Relaxed structures from a DFT study of H2S adsorbed on Ge(100)-(2×1), with one H on each dimer atom

They can include metastable forms and reference structures, such as a clean host or a free molecule. Learned potentials proposed many of the starting structures, and made any amorphous part.

A slab (Ge56H26S), relaxed in r2SCAN+rVV10 with the first 32 atoms held:
83
Lattice="11.3135 0 0 0 11.3135 0 0 0 28" pbc="T T F"
H 3.677 0.849 5.007
H 9.331 0.846 5
H 4.808 1.98 5.007
H 10.467 1.982 5
H 0.846 3.674 5
H 6.505 3.677 5.007
H 1.982 4.811 5
H 7.637 4.808 5.007
H 3.674 6.503 5
H 9.334 6.505 5.007
H 4.811 7.639 5
H 10.465 7.637 5.007
H 0.849 9.334 5.007
H 6.503 9.331 5
H 1.98 10.465 5.007
H 7.639 10.467 5
Ge 2.828 0 5.937
Ge 8.485 0 5.937
Ge 0 2.828 5.937
Ge 5.657 2.828 5.937
Ge 2.828 5.657 5.937
Ge 8.485 5.657 5.937
Ge 0 8.485 5.937
Ge 5.657 8.485 5.937
Ge 1.414 1.414 7.352
Ge 7.071 1.414 7.352
Ge 4.243 4.243 7.352
Ge 9.899 4.243 7.352
Ge 1.414 7.071 7.352
Ge 7.071 7.071 7.352
Ge 4.243 9.899 7.352
Ge 9.899 9.899 7.352
Ge 11.292 0.021 8.757
Ge 8.506 2.807 8.757
Ge 2.807 2.853 8.758
Ge 0.024 5.636 8.758
Ge 5.633 5.679 8.759
Ge 2.85 8.462 8.758
Ge 8.463 8.507 8.758
Ge 5.678 11.292 8.757
Ge 4.244 1.417 10.082
Ge 7.067 4.241 10.084
Ge 9.902 7.073 10.083
Ge 1.412 9.896 10.083
Ge 9.9 1.415 10.25
Ge 1.422 4.251 10.256
Ge 4.238 7.067 10.257
Ge 7.067 9.897 10.251
Ge 2.828 0 11.438
Ge 8.483 5.658 11.438
Ge 5.65 2.834 11.451
Ge 0.004 8.48 11.451
Ge 8.483 -0.001 11.704
Ge 0.005 2.835 11.702
Ge 2.83 5.66 11.735
Ge 5.651 8.481 11.712
Ge 1.495 1.336 12.989
Ge 6.99 1.493 12.992
Ge 4.328 4.163 13.027
Ge 9.82 4.325 12.989
Ge 7.15 6.986 12.998
Ge 1.334 7.158 13.027
Ge 9.976 9.82 12.992
Ge 4.156 9.981 12.998
Ge 7.97 3.346 14.248
Ge 0.516 10.801 14.248
Ge 5.133 0.522 14.254
Ge 3.364 2.28 14.256
Ge 6.214 5.112 14.264
Ge 10.763 6.194 14.255
Ge 9.005 7.963 14.254
Ge 2.282 9.046 14.263
H 5.506 0.146 15.698
H 2.977 2.615 15.709
H 8.353 2.97 15.69
H 5.894 5.479 15.722
H 11.098 5.806 15.708
H 8.63 8.337 15.698
H 2.65 8.725 15.722
H 0.14 11.184 15.69
S 3.159 5.99 16.294
H 3.207 4.679 16.587
H 1.846 6.058 16.572

A slab (Ge56H26S), relaxed in r2SCAN+rVV10 with the first 32 atoms held:
83
Lattice="11.3135 0 0 0 11.3135 0 0 0 28" pbc="T T F"
H 3.677 0.849 5.007
H 9.331 0.846 5
H 4.808 1.98 5.007
H 10.467 1.982 5
H 0.846 3.674 5
H 6.505 3.677 5.007
H 1.982 4.811 5
H 7.637 4.808 5.007
H 3.674 6.503 5
H 9.334 6.505 5.007
H 4.811 7.639 5
H 10.465 7.637 5.007
H 0.849 9.334 5.007
H 6.503 9.331 5
H 1.98 10.465 5.007
H 7.639 10.467 5
Ge 2.828 0 5.937
Ge 8.485 0 5.937
Ge 0 2.828 5.937
Ge 5.657 2.828 5.937
Ge 2.828 5.657 5.937
Ge 8.485 5.657 5.937
Ge 0 8.485 5.937
Ge 5.657 8.485 5.937
Ge 1.414 1.414 7.352
Ge 7.071 1.414 7.352
Ge 4.243 4.243 7.352
Ge 9.899 4.243 7.352
Ge 1.414 7.071 7.352
Ge 7.071 7.071 7.352
Ge 4.243 9.899 7.352
Ge 9.899 9.899 7.352
Ge 11.292 0.021 8.757
Ge 8.506 2.807 8.758
Ge 2.807 2.853 8.758
Ge 0.024 5.635 8.758
Ge 5.633 5.678 8.758
Ge 2.85 8.461 8.758
Ge 8.464 8.507 8.758
Ge 5.678 11.293 8.758
Ge 4.244 1.419 10.083
Ge 7.067 4.241 10.084
Ge 9.903 7.073 10.084
Ge 1.412 9.896 10.082
Ge 9.902 1.416 10.25
Ge 1.419 4.248 10.257
Ge 4.236 7.063 10.256
Ge 7.07 9.898 10.251
Ge 2.829 -0.001 11.435
Ge 8.485 5.657 11.437
Ge 5.65 2.835 11.454
Ge 0.007 8.48 11.452
Ge 8.487 0 11.705
Ge 0.004 2.832 11.708
Ge 2.826 5.656 11.735
Ge 5.652 8.48 11.704
Ge 1.498 1.33 12.993
Ge 6.993 1.494 12.993
Ge 4.322 4.16 13.031
Ge 9.819 4.327 12.995
Ge 7.151 6.989 12.991
Ge 1.333 7.156 13.028
Ge 9.981 9.82 12.994
Ge 4.157 9.976 12.988
Ge 5.139 0.511 14.246
Ge 3.372 2.267 14.257
Ge 7.964 3.353 14.253
Ge 6.206 5.122 14.259
Ge 10.761 6.198 14.26
Ge 9.003 7.965 14.251
Ge 2.297 9.033 14.265
Ge 0.528 10.789 14.254
H 5.511 0.133 15.69
H 3.001 2.577 15.718
H 8.342 2.978 15.697
H 5.875 5.51 15.712
H 11.082 5.823 15.717
H 8.622 8.338 15.694
H 2.687 8.699 15.713
H 0.15 11.174 15.695
S 2.592 5.686 16.398
H 1.94 4.518 16.501
H 3.763 5.118 16.729

A slab (Ge56H26S), relaxed in r2SCAN+rVV10 with the first 32 atoms held:
83
Lattice="11.3135 0 0 0 11.3135 0 0 0 28" pbc="T T F"
H 3.677 0.849 5.007
H 9.331 0.846 5
H 4.808 1.98 5.007
H 10.467 1.982 5
H 0.846 3.674 5
H 6.505 3.677 5.007
H 1.982 4.811 5
H 7.637 4.808 5.007
H 3.674 6.503 5
H 9.334 6.505 5.007
H 4.811 7.639 5
H 10.465 7.637 5.007
H 0.849 9.334 5.007
H 6.503 9.331 5
H 1.98 10.465 5.007
H 7.639 10.467 5
Ge 2.828 0 5.937
Ge 8.485 0 5.937
Ge 0 2.828 5.937
Ge 5.657 2.828 5.937
Ge 2.828 5.657 5.937
Ge 8.485 5.657 5.937
Ge 0 8.485 5.937
Ge 5.657 8.485 5.937
Ge 1.414 1.414 7.352
Ge 7.071 1.414 7.352
Ge 4.243 4.243 7.352
Ge 9.899 4.243 7.352
Ge 1.414 7.071 7.352
Ge 7.071 7.071 7.352
Ge 4.243 9.899 7.352
Ge 9.899 9.899 7.352
Ge 11.289 0.021 8.758
Ge 8.507 2.804 8.758
Ge 2.808 2.85 8.757
Ge 0.022 5.636 8.758
Ge 5.635 5.678 8.757
Ge 2.849 8.463 8.758
Ge 8.463 8.509 8.758
Ge 5.681 11.292 8.758
Ge 4.246 1.416 10.083
Ge 7.069 4.239 10.082
Ge 9.901 7.075 10.084
Ge 1.41 9.898 10.084
Ge 9.893 1.406 10.256
Ge 1.414 4.242 10.251
Ge 4.245 7.072 10.251
Ge 7.076 9.905 10.257
Ge 2.828 0 11.437
Ge 8.485 5.656 11.435
Ge 5.663 2.823 11.452
Ge 11.307 8.492 11.454
Ge 8.483 0 11.735
Ge 11.309 2.824 11.704
Ge 2.83 5.657 11.705
Ge 5.661 8.489 11.709
Ge 1.494 1.332 12.991
Ge 6.989 1.499 13.028
Ge 4.324 4.164 12.994
Ge 9.814 4.319 12.988
Ge 7.154 6.987 12.993
Ge 1.336 7.151 12.993
Ge 9.978 9.817 13.032
Ge 4.162 9.984 12.994
Ge 10.796 6.168 14.246
Ge 5.104 0.542 14.259
Ge 3.346 2.308 14.251
Ge 7.953 3.376 14.266
Ge 6.184 5.133 14.254
Ge 9.028 7.923 14.258
Ge 2.307 9.009 14.253
Ge 0.549 10.779 14.26
H 5.425 0.167 15.717
H 2.966 2.682 15.694
H 8.342 3.042 15.713
H 5.806 5.517 15.695
H 11.168 5.79 15.69
H 8.657 8.234 15.718
H 2.686 8.635 15.697
H 0.218 11.167 15.712
S 8.249 0.024 16.409
H 7.578 10.181 16.518
H 9.411 10.752 16.742

A slab (Ge56H26S), relaxed in r2SCAN+rVV10 with the first 32 atoms held:
83
Lattice="11.3135 0 0 0 11.3135 0 0 0 28" pbc="T T F"
H 3.677 0.849 5.007
H 9.331 0.846 5
H 4.808 1.98 5.007
H 10.467 1.982 5
H 0.846 3.674 5
H 6.505 3.677 5.007
H 1.982 4.811 5
H 7.637 4.808 5.007
H 3.674 6.503 5
H 9.334 6.505 5.007
H 4.811 7.639 5
H 10.465 7.637 5.007
H 0.849 9.334 5.007
H 6.503 9.331 5
H 1.98 10.465 5.007
H 7.639 10.467 5
Ge 2.828 0 5.937
Ge 8.485 0 5.937
Ge 0 2.828 5.937
Ge 5.657 2.828 5.937
Ge 2.828 5.657 5.937
Ge 8.485 5.657 5.937
Ge 0 8.485 5.937
Ge 5.657 8.485 5.937
Ge 1.414 1.414 7.352
Ge 7.071 1.414 7.352
Ge 4.243 4.243 7.352
Ge 9.899 4.243 7.352
Ge 1.414 7.071 7.352
Ge 7.071 7.071 7.352
Ge 4.243 9.899 7.352
Ge 9.899 9.899 7.352
Ge 11.291 0.024 8.758
Ge 8.508 2.807 8.758
Ge 2.805 2.85 8.757
Ge 0.022 5.633 8.758
Ge 5.635 5.679 8.758
Ge 2.851 8.463 8.758
Ge 8.463 8.507 8.758
Ge 5.679 11.291 8.758
Ge 4.241 1.414 10.083
Ge 7.072 4.243 10.083
Ge 9.899 7.069 10.082
Ge 1.414 9.9 10.082
Ge 9.9 1.416 10.255
Ge 1.413 4.24 10.255
Ge 4.242 7.07 10.252
Ge 7.072 9.9 10.253
Ge 2.828 0 11.446
Ge 5.657 2.828 11.442
Ge 8.486 5.656 11.447
Ge -0.001 8.485 11.44
Ge 8.487 0.002 11.712
Ge 11.312 2.829 11.722
Ge 2.826 5.656 11.71
Ge 5.658 8.485 11.709
Ge 1.495 1.325 13.012
Ge 6.99 1.498 12.999
Ge 4.324 4.162 12.997
Ge 9.817 4.332 13.015
Ge 7.154 6.992 13
Ge 1.328 7.151 12.996
Ge 9.982 9.816 12.998
Ge 4.163 9.98 12.999
Ge 5.131 0.527 14.258
Ge 3.369 2.294 14.256
Ge 7.943 3.365 14.261
Ge 6.182 5.132 14.257
Ge 10.783 6.199 14.27
Ge 9.015 7.958 14.259
Ge 2.304 9.006 14.253
Ge 0.535 10.763 14.264
H 11.07 2.554 15.48
H 5.505 0.153 15.701
H 3.01 2.676 15.703
H 8.298 2.983 15.708
H 5.803 5.506 15.7
H 11.165 5.831 15.71
H 8.634 8.342 15.698
H 2.68 8.628 15.696
H 0.16 11.124 15.709
S 11.029 2.772 16.805
H 1.022 2.484 16.932
